Relaxed structures from a DFT study of the etch step *AlCl + HCl(g) → *AlCl-Cl + H (on 1 O) (HCl splitting its H-Cl bond; once the site has reacted with 1 HCl) on bare α-Al2O3(0001)

They can include metastable forms and reference structures, such as a clean host or a free molecule. Learned potentials proposed many of the starting structures, and made any amorphous part.

A slab (Al56ClHO84), relaxed in r2SCAN+rVV10 with the first 35 atoms held:
142
Lattice="12.5758 0 0 -6.2879 10.891 0 0 0 25" pbc="T T F"
Al 0.001 0 6
Al 8.085 1.556 6
Al 3.594 3.112 6
Al -0.897 4.668 6
Al 7.187 6.224 6
Al 2.696 7.78 6
Al -1.796 9.335 6
O 11.002 0.59 6.137
O 1.299 1.069 6.137
O 3.871 1.453 6.137
O 6.511 2.146 6.137
O 9.383 2.625 6.137
O -0.621 3.009 6.137
O 2.019 3.702 6.137
O 4.892 4.181 6.137
O 7.464 4.565 6.137
O -2.472 5.258 6.137
O 0.401 5.737 6.137
O 2.972 6.121 6.137
O 5.612 6.814 6.137
O -4.091 7.293 6.137
O -1.519 7.677 6.137
O 1.121 8.369 6.137
O 3.994 8.848 6.137
O 6.565 9.233 6.137
O -3.37 9.925 6.137
O -0.498 10.404 6.137
O 2.074 10.789 6.137
Al 5.391 1.038 7.002
Al 0.899 2.594 7.002
Al 8.984 4.149 7.002
Al 4.492 5.705 7.002
Al 0.001 7.261 7.002
Al -4.491 8.817 7.002
Al 3.594 10.373 7.002
Al 2.694 0.521 7.285
Al 10.78 2.072 7.284
Al 6.289 3.63 7.283
Al 1.798 5.183 7.28
Al -2.697 6.743 7.284
Al 5.393 8.299 7.283
Al 0.899 9.857 7.284
O 4.276 0.065 8.278
O 6.79 0.562 8.28
O 9.589 0.931 8.281
O -0.22 1.622 8.282
O 2.298 2.12 8.277
O 5.102 2.493 8.279
O 7.87 3.174 8.282
O 10.382 3.668 8.28
O 0.608 4.051 8.28
O 3.382 4.735 8.275
O 5.897 5.23 8.28
O 8.698 5.599 8.281
O -1.108 6.283 8.285
O 1.402 6.787 8.288
O 4.209 7.159 8.276
O 6.976 7.838 8.279
O -3.08 8.336 8.289
O -0.289 8.71 8.286
O 2.473 9.395 8.287
O 4.992 9.894 8.28
O -4.777 10.26 8.273
Al 8.082 1.556 9.179
Al 3.592 3.115 9.171
Al -0.903 4.654 9.161
Al 7.194 6.224 9.178
Al 2.708 7.783 9.174
Al -1.796 9.348 9.181
Al -6.285 10.888 9.173
Al 5.383 1.047 9.588
Al 0.897 2.579 9.614
Al 8.976 4.143 9.589
Al 4.511 5.704 9.575
Al -0.001 7.26 9.556
Al -4.492 8.816 9.589
Al 3.592 10.379 9.59
O 1.111 0.944 10.44
O 8.364 0.105 10.48
O 11.172 0.48 10.473
O 3.868 1.67 10.467
O 6.681 2.039 10.476
O 9.202 2.53 10.484
O -0.603 3.242 10.492
O 2.191 3.61 10.451
O 4.699 4.094 10.478
O 7.469 4.773 10.478
O -2.3 5.145 10.468
O 0.226 5.638 10.496
O 2.993 6.34 10.452
O 5.788 6.703 10.477
O 8.304 7.194 10.479
O -1.48 7.862 10.514
O 1.267 8.239 10.512
O 3.796 8.751 10.478
O 6.571 9.431 10.474
O -3.192 9.808 10.478
O -0.69 10.315 10.47
Al 1.847 5.195 11.364
Al 2.668 0.542 11.474
Al 10.802 2.067 11.499
Al 6.273 3.629 11.475
Al -2.706 6.735 11.487
Al 5.391 8.302 11.476
Al 0.888 9.879 11.487
Al 0.001 0.017 11.749
Al -0.935 4.645 11.726
Al 8.087 1.565 11.759
Al 3.551 3.098 11.762
Al 7.182 6.221 11.759
Al 2.694 7.78 11.77
Al -1.814 9.363 11.768
Al -0.018 7.293 12.517
O 6.953 0.469 12.625
O 9.603 1.139 12.629
O -0.374 1.543 12.59
O 2.411 2.013 12.575
O 5.087 2.705 12.621
O 7.674 3.083 12.628
O -2.025 3.56 12.632
O 3.163 4.647 12.601
O 6.059 5.114 12.625
O 8.704 5.8 12.626
O -1.279 6.164 12.614
O 1.547 6.623 12.59
O 4.208 7.351 12.622
O 6.785 7.745 12.625
O -2.922 8.227 12.622
O -0.287 8.954 12.62
O 2.292 9.304 12.628
O 5.164 9.785 12.613
O -4.776 10.474 12.624
O -2.211 10.883 12.622
O 0.623 4.181 12.708
Al 5.377 1.053 12.805
Al 8.974 4.142 12.806
Al 4.483 5.692 12.779
Al -4.497 8.819 12.792
Al 3.593 10.373 12.797
Al 0.912 2.429 13.311
H 0.78 4.761 13.469
Cl 0.918 2.685 15.417

A slab (Al56Cl2H2O84), relaxed in r2SCAN+rVV10 with the first 35 atoms held:
144
Lattice="12.5758 0 0 -6.2879 10.891 0 0 0 25" pbc="T T F"
Al 0.001 0 6
Al 8.085 1.556 6
Al 3.594 3.112 6
Al -0.897 4.668 6
Al 7.187 6.224 6
Al 2.696 7.78 6
Al -1.796 9.335 6
O 11.002 0.59 6.137
O 1.299 1.069 6.137
O 3.871 1.453 6.137
O 6.511 2.146 6.137
O 9.383 2.625 6.137
O -0.621 3.009 6.137
O 2.019 3.702 6.137
O 4.892 4.181 6.137
O 7.464 4.565 6.137
O -2.472 5.258 6.137
O 0.401 5.737 6.137
O 2.972 6.121 6.137
O 5.612 6.814 6.137
O -4.091 7.293 6.137
O -1.519 7.677 6.137
O 1.121 8.369 6.137
O 3.994 8.848 6.137
O 6.565 9.233 6.137
O -3.37 9.925 6.137
O -0.498 10.404 6.137
O 2.074 10.789 6.137
Al 5.391 1.038 7.002
Al 0.899 2.594 7.002
Al 8.984 4.149 7.002
Al 4.492 5.705 7.002
Al 0.001 7.261 7.002
Al -4.491 8.817 7.002
Al 3.594 10.373 7.002
Al 2.694 0.52 7.285
Al 10.78 2.071 7.286
Al 6.289 3.631 7.284
Al 1.8 5.182 7.278
Al -2.7 6.744 7.283
Al 5.393 8.297 7.285
Al 0.9 9.858 7.284
O 4.276 0.065 8.276
O 6.792 0.559 8.282
O 9.59 0.929 8.287
O -0.221 1.621 8.287
O 2.296 2.118 8.273
O 5.105 2.488 8.271
O 7.869 3.172 8.285
O 10.379 3.665 8.279
O 0.601 4.054 8.281
O 3.38 4.735 8.267
O 5.899 5.23 8.279
O 8.696 5.599 8.281
O -1.111 6.283 8.281
O 1.4 6.792 8.282
O 4.214 7.162 8.272
O 6.981 7.842 8.278
O -3.073 8.336 8.295
O -0.292 8.711 8.287
O 2.47 9.39 8.297
O 4.991 9.896 8.289
O -4.776 10.261 8.278
Al 8.081 1.553 9.184
Al 3.595 3.116 9.157
Al -0.914 4.652 9.16
Al 7.192 6.229 9.183
Al 2.72 7.775 9.177
Al -1.797 9.36 9.188
Al -6.282 10.886 9.183
Al -0.002 7.26 9.516
Al 5.387 1.049 9.587
Al 0.894 2.581 9.61
Al 8.965 4.141 9.591
Al 4.519 5.702 9.596
Al -4.493 8.813 9.592
Al 3.593 10.376 9.599
O 1.107 0.949 10.449
O 2.186 3.612 10.432
O 4.701 4.072 10.449
O 2.99 6.351 10.425
O 8.366 0.101 10.491
O 11.173 0.485 10.495
O 3.869 1.665 10.458
O 6.68 2.038 10.483
O 9.2 2.53 10.491
O -0.604 3.245 10.5
O 7.464 4.772 10.485
O -2.309 5.14 10.463
O 0.222 5.66 10.495
O 5.801 6.713 10.463
O 8.305 7.196 10.486
O -1.453 7.844 10.536
O 1.231 8.217 10.544
O 3.79 8.749 10.491
O 6.573 9.432 10.487
O -3.188 9.803 10.481
O -0.692 10.32 10.472
Al 1.871 5.204 11.342
Al 2.674 0.541 11.466
Al 10.802 2.072 11.513
Al 6.258 3.644 11.483
Al -2.721 6.731 11.507
Al 5.383 8.281 11.493
Al 0.886 9.879 11.511
Al 3.566 3.112 11.73
Al -0.952 4.654 11.724
Al 0.002 0.022 11.767
Al 8.085 1.57 11.764
Al 7.149 6.216 11.769
Al 2.709 7.755 11.798
Al -1.81 9.366 11.791
Al -0.016 7.295 12.253
O 2.429 2.02 12.549
O 4.076 -0.001 12.627
O 6.957 0.472 12.637
O 9.605 1.141 12.638
O -0.357 1.559 12.636
O 5.081 2.709 12.625
O 7.664 3.086 12.635
O -2.032 3.565 12.64
O 3.164 4.647 12.555
O 6.015 5.122 12.619
O 8.683 5.801 12.635
O -1.278 6.177 12.587
O 1.536 6.609 12.57
O 4.216 7.31 12.633
O 6.779 7.744 12.639
O -2.93 8.231 12.622
O -0.283 8.942 12.611
O 2.297 9.295 12.632
O 5.164 9.784 12.626
O -4.77 10.482 12.631
O 0.606 4.206 12.691
Al 5.38 1.057 12.794
Al 8.964 4.146 12.8
Al -4.504 8.82 12.774
Al 3.589 10.371 12.785
Al 4.453 5.665 13.056
Al 0.95 2.488 13.262
H 0.768 4.842 13.406
H 3.026 4.353 15.174
Cl 1.336 2.984 15.357
Cl 4.024 5.221 15.382

A slab (Al56Cl2H2O84), relaxed in r2SCAN+rVV10 with the first 35 atoms held:
144
Lattice="12.5758 0 0 -6.2879 10.891 0 0 0 25" pbc="T T F"
Al 0.001 0 6
Al 8.085 1.556 6
Al 3.594 3.112 6
Al -0.897 4.668 6
Al 7.187 6.224 6
Al 2.696 7.78 6
Al -1.796 9.335 6
O 11.002 0.59 6.137
O 1.299 1.069 6.137
O 3.871 1.453 6.137
O 6.511 2.146 6.137
O 9.383 2.625 6.137
O -0.621 3.009 6.137
O 2.019 3.702 6.137
O 4.892 4.181 6.137
O 7.464 4.565 6.137
O -2.472 5.258 6.137
O 0.401 5.737 6.137
O 2.972 6.121 6.137
O 5.612 6.814 6.137
O -4.091 7.293 6.137
O -1.519 7.677 6.137
O 1.121 8.369 6.137
O 3.994 8.848 6.137
O 6.565 9.233 6.137
O -3.37 9.925 6.137
O -0.498 10.404 6.137
O 2.074 10.789 6.137
Al 5.391 1.038 7.002
Al 0.899 2.594 7.002
Al 8.984 4.149 7.002
Al 4.492 5.705 7.002
Al 0.001 7.261 7.002
Al -4.491 8.817 7.002
Al 3.594 10.373 7.002
Al 2.697 0.521 7.283
Al 10.78 2.075 7.284
Al 6.287 3.631 7.284
Al 1.798 5.181 7.282
Al -2.696 6.742 7.283
Al 5.393 8.296 7.279
Al 0.897 9.857 7.284
O 4.279 0.06 8.277
O 6.796 0.558 8.285
O 9.588 0.93 8.285
O -0.225 1.622 8.286
O 2.296 2.118 8.276
O 5.103 2.484 8.271
O 7.868 3.176 8.28
O 10.38 3.669 8.281
O 0.604 4.048 8.28
O 3.376 4.739 8.277
O 5.895 5.231 8.277
O 8.699 5.602 8.28
O -1.109 6.284 8.287
O 1.4 6.781 8.288
O 4.206 7.162 8.276
O 6.978 7.842 8.274
O -3.079 8.337 8.285
O -0.285 8.708 8.286
O 2.479 9.395 8.289
O 4.992 9.896 8.285
O -4.774 10.264 8.269
Al 0.012 0.004 9.167
Al 8.08 1.565 9.181
Al 3.595 3.111 9.169
Al -0.904 4.656 9.164
Al 7.191 6.227 9.173
Al 2.702 7.776 9.158
Al -1.791 9.344 9.18
Al 5.381 1.044 9.59
Al 0.896 2.585 9.618
Al 8.97 4.15 9.592
Al 4.506 5.689 9.603
Al -0.006 7.255 9.575
Al -4.475 8.816 9.577
Al 3.591 10.38 9.575
O 1.1 0.945 10.442
O 2.186 3.611 10.448
O 4.694 4.061 10.44
O 5.784 6.723 10.45
O 6.58 9.444 10.448
O 8.381 0.091 10.502
O 11.155 0.468 10.496
O 3.864 1.659 10.465
O 6.681 2.036 10.476
O 9.195 2.533 10.478
O -0.609 3.242 10.498
O 7.458 4.781 10.468
O -2.301 5.152 10.471
O 0.231 5.632 10.503
O 3 6.363 10.475
O 8.294 7.203 10.479
O -1.496 7.869 10.502
O 1.281 8.249 10.492
O 3.809 8.74 10.491
O -3.195 9.811 10.477
O -0.687 10.309 10.471
Al 1.867 5.188 11.386
Al 5.437 8.311 11.358
Al 2.668 0.542 11.473
Al 10.793 2.086 11.504
Al 6.243 3.65 11.473
Al -2.72 6.737 11.481
Al 0.882 9.871 11.483
Al -0.93 4.654 11.73
Al 2.66 7.76 11.735
Al -0.005 0.017 11.755
Al 8.067 1.586 11.761
Al 3.549 3.111 11.756
Al 7.138 6.206 11.764
Al -1.818 9.355 11.762
O 6.949 0.463 12.621
O 9.588 1.17 12.63
O -0.386 1.535 12.597
O 2.406 2.011 12.565
O 5.077 2.703 12.625
O 7.658 3.101 12.624
O -2.036 3.577 12.631
O 3.183 4.66 12.572
O 5.993 5.122 12.572
O 8.679 5.809 12.622
O -1.291 6.166 12.63
O 1.542 6.631 12.608
O 6.752 7.756 12.601
O -2.927 8.225 12.625
O -0.287 8.946 12.623
O 2.31 9.274 12.628
O 5.135 9.737 12.59
O -4.787 10.461 12.62
O -2.212 10.875 12.622
O 0.623 4.176 12.716
Al -0.026 7.285 12.656
O 4.205 7.28 12.707
Al 3.575 10.403 12.659
Al 5.371 1.051 12.816
Al 8.961 4.155 12.825
Al -4.506 8.805 12.794
Al 0.91 2.418 13.317
Al 4.489 5.519 13.308
H 0.792 4.73 13.494
H 4.379 7.844 13.477
Cl 0.913 2.671 15.417
Cl 4.467 5.786 15.405

A slab (Al56Cl2H2O84), relaxed in r2SCAN+rVV10 with the first 35 atoms held:
144
Lattice="12.5758 0 0 -6.2879 10.891 0 0 0 25" pbc="T T F"
Al 0.001 0 6
Al 8.085 1.556 6
Al 3.594 3.112 6
Al -0.897 4.668 6
Al 7.187 6.224 6
Al 2.696 7.78 6
Al -1.796 9.335 6
O 11.002 0.59 6.137
O 1.299 1.069 6.137
O 3.871 1.453 6.137
O 6.511 2.146 6.137
O 9.383 2.625 6.137
O -0.621 3.009 6.137
O 2.019 3.702 6.137
O 4.892 4.181 6.137
O 7.464 4.565 6.137
O -2.472 5.258 6.137
O 0.401 5.737 6.137
O 2.972 6.121 6.137
O 5.612 6.814 6.137
O -4.091 7.293 6.137
O -1.519 7.677 6.137
O 1.121 8.369 6.137
O 3.994 8.848 6.137
O 6.565 9.233 6.137
O -3.37 9.925 6.137
O -0.498 10.404 6.137
O 2.074 10.789 6.137
Al 5.391 1.038 7.002
Al 0.899 2.594 7.002
Al 8.984 4.149 7.002
Al 4.492 5.705 7.002
Al 0.001 7.261 7.002
Al -4.491 8.817 7.002
Al 3.594 10.373 7.002
Al 2.693 0.52 7.284
Al 10.779 2.072 7.284
Al 6.29 3.63 7.283
Al 1.799 5.181 7.28
Al -2.699 6.745 7.286
Al 5.396 8.299 7.283
Al 0.899 9.859 7.284
O 4.278 0.071 8.273
O 6.79 0.561 8.279
O 9.584 0.929 8.279
O -0.223 1.625 8.279
O 2.298 2.125 8.274
O 5.104 2.496 8.278
O 7.869 3.173 8.282
O 10.381 3.664 8.281
O 0.604 4.056 8.288
O 3.382 4.736 8.274
O 5.9 5.231 8.283
O 8.701 5.595 8.278
O -1.106 6.279 8.29
O 1.403 6.787 8.292
O 4.212 7.16 8.276
O 6.979 7.836 8.278
O -3.07 8.333 8.294
O -0.292 8.708 8.291
O 2.466 9.388 8.294
O 4.984 9.893 8.274
O -4.775 10.261 8.268
Al 8.08 1.555 9.18
Al 3.594 3.117 9.166
Al -0.916 4.648 9.175
Al 7.204 6.226 9.183
Al 2.719 7.778 9.18
Al -1.799 9.364 9.187
Al 6.29 10.884 9.16
Al -0.005 7.257 9.524
Al 5.385 1.048 9.587
Al 0.895 2.582 9.612
Al 8.973 4.143 9.592
Al 4.523 5.708 9.574
Al -4.491 8.812 9.615
Al 3.585 10.375 9.591
O 1.11 0.948 10.422
O 3.005 6.342 10.448
O 6.551 9.438 10.448
O 8.357 0.1 10.485
O 11.162 0.48 10.464
O 3.87 1.673 10.46
O 6.679 2.041 10.477
O 9.198 2.527 10.483
O -0.598 3.249 10.504
O 2.188 3.618 10.452
O 4.7 4.099 10.479
O 7.471 4.771 10.484
O -2.303 5.136 10.477
O 0.228 5.651 10.525
O 5.79 6.708 10.485
O 8.308 7.177 10.469
O 1.235 8.216 10.542
O 3.785 8.751 10.485
O -3.172 9.807 10.46
O -0.694 10.321 10.472
O -1.45 7.835 10.552
Al 1.867 5.204 11.359
Al 2.665 0.527 11.452
Al 10.792 2.062 11.489
Al 6.278 3.638 11.476
Al -2.723 6.741 11.524
Al 5.41 8.307 11.486
Al 0.871 9.883 11.51
Al 0.001 0.002 11.721
Al 3.557 3.1 11.75
Al 8.081 1.563 11.76
Al -0.942 4.639 11.758
Al 7.189 6.25 11.771
Al 2.696 7.777 11.793
Al -1.837 9.359 11.798
Al -0.025 7.291 12.267
O 4.066 -0.001 12.633
O 6.948 0.472 12.634
O 9.597 1.138 12.628
O -0.386 1.532 12.564
O 2.42 2.013 12.552
O 5.087 2.711 12.62
O 7.668 3.079 12.63
O -2.037 3.547 12.642
O 3.164 4.643 12.604
O 6.066 5.124 12.627
O 8.696 5.799 12.649
O -1.278 6.169 12.61
O 1.535 6.609 12.571
O 4.214 7.352 12.632
O 6.809 7.778 12.625
O -2.968 8.242 12.623
O -0.294 8.94 12.612
O 2.288 9.305 12.633
O 5.165 9.789 12.615
O -4.776 10.474 12.573
Al 5.372 1.056 12.794
O 0.6 4.144 12.807
Al 8.965 4.141 12.795
Al 4.487 5.691 12.768
Al 3.59 10.373 12.78
Al -4.508 8.856 13.063
Al 0.916 2.375 13.279
H 0.804 4.809 13.483
H -4.806 10.739 15.203
Cl 1.033 1.963 15.404
Cl -4.572 9.435 15.397
